Relaxed crystal structures

ZnRuO4 (P2/c), no spin, relaxed in r2SCAN:
{"group": "P2/c", "cell": {"a": 4.506, "b": 5.614, "c": 5.007, "beta": 92.1}, "sites": [["Zn", "2e", 0, 0.1667, 0.25], ["Ru", "2f", 0.5, 0.6628, 0.25], ["O", "4g", 0.2367, 0.1281, 0.603], ["O", "4g", 0.2834, 0.3918, 0.0655]]}
